Relaxed structures: Pm-3m TbHg(110) on Fdd2 Ba3P4(100)

6 cells of TbHg(110) on 2 of Ba3P4(100), with [1-11] along [001]; the film is strained by +0.7% and −3.4% in the plane and +1.1% along its normal. The learned potential PET-MAD placed the film on the substrate, for up to three pairs of terminations. DFT then relaxed up to 6 Å on each side of the interface, with the rest of the substrate held and the rest of the film rigid, and the same atoms of each slab alone.

The interface (36 Ba, 30 Hg, 48 P and 30 Tb atoms), relaxed in r2SCAN+rVV10:
144
Lattice="6.1838 0 0 0 18.217 0 0 0 48" pbc="T T F"
P 4.902 2.938 6.616
P 1.81 12.047 6.616
P 5.081 4.742 7.747
P 1.99 13.851 7.747
Ba 2.022 3.933 7.94
Ba 5.114 13.041 7.94
Ba 5.094 7.509 8.844
Ba 2.002 16.618 8.844
Ba 4.992 1.709 9.299
Ba 1.9 10.817 9.299
P 4.453 4.696 10.024
P 1.361 13.805 10.024
P 1.821 1.351 10.155
P 4.913 10.46 10.155
P 2.807 6.134 10.531
P 5.899 15.242 10.531
P 3.121 0.003 11.357
P 0.029 9.111 11.357
Ba 0.055 5.976 12.37
Ba 3.147 15.085 12.37
Ba 0.003 0 12.463
Ba 3.145 3.077 12.54
Ba 3.095 9.108 12.463
Ba 0.053 12.185 12.54
P 6.146 9.052 13.616
P 3.054 18.161 13.616
P 0.13 3.161 13.898
P 3.222 12.27 13.898
P 4.768 7.716 14.734
P 1.676 16.824 14.734
P 1.508 4.498 15.015
P 4.6 13.606 15.015
Ba 1.599 7.631 16.091
Ba 4.691 16.739 16.091
Ba 1.599 1.478 16.246
Ba 4.641 4.554 16.169
Ba 4.691 10.586 16.246
Ba 1.549 13.663 16.169
P 1.508 4.611 17.322
P 4.6 13.719 17.322
P 4.768 1.393 17.603
P 1.676 10.501 17.603
P 0.13 5.947 18.44
P 3.222 15.056 18.44
P 6.146 0.056 18.721
P 3.054 9.165 18.721
Ba 3.145 6.032 19.797
Ba 0.053 15.14 19.797
Ba 3.095 0 19.875
Ba 0.003 9.108 19.875
Ba 0.053 3.077 19.952
Ba 3.145 12.185 19.952
P 3.054 9.052 21.028
P 6.146 18.161 21.028
P 3.222 3.161 21.309
P 0.13 12.27 21.309
P 1.676 7.716 22.146
P 4.768 16.824 22.146
P 4.6 4.498 22.427
P 1.508 13.606 22.427
Ba 4.699 7.693 23.5
Ba 4.58 13.66 23.511
Ba 1.534 16.819 23.541
Ba 1.566 4.545 23.571
Ba 4.621 1.481 23.733
Ba 1.577 10.6 23.734
P 4.67 4.67 24.73
P 1.409 13.756 24.704
P 4.703 10.541 25.156
P 1.532 1.479 25.259
P 3.251 5.992 25.741
P 6.151 15.088 25.742
P 2.954 0.16 26.286
P 0.017 9.328 26.283
Ba 2.886 15.246 27.106
Ba 0.296 6.25 27.191
Ba 3.367 3.175 27.431
Ba 3.229 8.812 27.394
Ba 6.072 12.341 27.421
Ba 6.041 17.929 27.578
P 2.859 0.104 28.603
P 0.053 9.233 28.722
P 4.236 5.748 29.065
P 5.23 15.013 29.09
Hg 3.123 13.283 30.104
Hg 2.498 4.669 30.659
Tb 4.355 7.793 30.742
Tb 1.771 10.504 30.725
Hg 4.874 10.877 30.729
Tb 3.769 16.558 30.716
Tb 1.905 1.605 30.799
Hg 5.036 1.357 30.884
Tb 5.727 4.424 30.873
Hg 1.206 7.468 30.95
Tb 0.257 13.711 31.021
Hg 0.707 16.823 31.047
Tb 3.952 12.141 33.293
Hg 2.894 0.045 33.421
Tb 1.866 6.025 33.425
Hg 5.051 15.165 33.443
Tb 3.874 3.049 33.484
Hg 4.952 6.1 33.47
Hg 2.941 9.073 33.477
Tb 6.019 9.14 33.486
Tb 1.992 15.199 33.535
Tb 5.947 18.189 33.495
Hg 0.753 2.93 33.55
Hg 0.899 12.113 33.577
Tb 1.889 1.497 36.098
Hg 4.981 1.497 36.098
Hg 2.919 4.534 36.098
Tb 6.011 4.534 36.098
Hg 0.858 7.57 36.098
Tb 3.95 7.57 36.098
Tb 1.889 10.606 36.098
Hg 4.981 10.606 36.098
Hg 2.919 13.642 36.098
Tb 6.011 13.642 36.098
Hg 0.858 16.678 36.098
Tb 3.95 16.678 36.098
Tb 3.95 3.017 38.719
Tb 1.889 6.053 38.719
Tb 6.012 9.089 38.719
Tb 3.95 12.125 38.719
Tb 1.889 15.162 38.719
Tb 6.012 18.198 38.719
Hg 0.866 3.013 38.775
Hg 4.988 6.049 38.775
Hg 2.927 9.085 38.775
Hg 0.866 12.121 38.775
Hg 4.988 15.157 38.775
Hg 2.927 18.194 38.775
Tb 1.89 1.495 41.388
Hg 4.982 1.494 41.383
Hg 2.92 4.531 41.383
Tb 6.012 4.531 41.388
Hg 0.859 7.567 41.383
Tb 3.951 7.567 41.388
Tb 1.89 10.604 41.388
Hg 4.982 10.603 41.383
Hg 2.92 13.639 41.383
Tb 6.012 13.64 41.388
Hg 0.859 16.675 41.383
Tb 3.951 16.676 41.388

The strained slab of Pm-3m TbHg(110) alone (30 Hg and 30 Tb atoms), relaxed in r2SCAN+rVV10:
60
Lattice="6.1838 0 0 0 18.217 0 0 0 24" pbc="T T F"
Tb 1.886 1.52 6.736
Tb 5.996 4.543 6.737
Tb 3.947 7.593 6.737
Tb 1.873 10.616 6.737
Tb 6.009 13.665 6.736
Tb 3.935 16.688 6.737
Hg 4.978 1.503 6.881
Hg 2.905 4.561 6.882
Hg 0.854 7.575 6.881
Hg 4.966 10.634 6.881
Hg 2.917 13.647 6.881
Hg 0.844 16.706 6.881
Hg 0.85 3.031 9.306
Hg 4.971 6.067 9.301
Hg 2.91 9.103 9.307
Hg 0.849 12.14 9.3
Hg 4.974 15.175 9.308
Hg 2.911 18.212 9.301
Tb 3.942 3.031 9.441
Tb 1.879 6.067 9.437
Tb 6.002 9.103 9.441
Tb 3.941 12.139 9.437
Tb 1.881 15.175 9.441
Tb 6.003 18.212 9.437
Tb 1.88 1.511 12.019
Hg 4.972 1.511 12.019
Hg 2.911 4.547 12.019
Tb 6.003 4.547 12.019
Hg 0.85 7.583 12.019
Tb 3.942 7.583 12.019
Tb 1.88 10.619 12.019
Hg 4.972 10.619 12.019
Hg 2.911 13.656 12.019
Tb 6.003 13.656 12.019
Hg 0.85 16.692 12.019
Tb 3.942 16.692 12.019
Tb 3.942 3.03 14.64
Tb 1.881 6.066 14.64
Tb 6.003 9.103 14.64
Tb 3.942 12.139 14.64
Tb 1.881 15.175 14.64
Tb 6.003 18.211 14.64
Hg 0.858 3.026 14.697
Hg 4.98 6.062 14.697
Hg 2.919 9.099 14.697
Hg 0.858 12.135 14.697
Hg 4.98 15.171 14.697
Hg 2.919 18.207 14.697
Tb 1.881 1.509 17.309
Hg 4.973 1.508 17.304
Hg 2.912 4.544 17.304
Tb 6.004 4.545 17.309
Hg 0.851 7.58 17.304
Tb 3.943 7.581 17.309
Tb 1.881 10.617 17.309
Hg 4.973 10.616 17.304
Hg 2.912 13.653 17.304
Tb 6.004 13.653 17.309
Hg 0.851 16.689 17.304
Tb 3.943 16.689 17.309
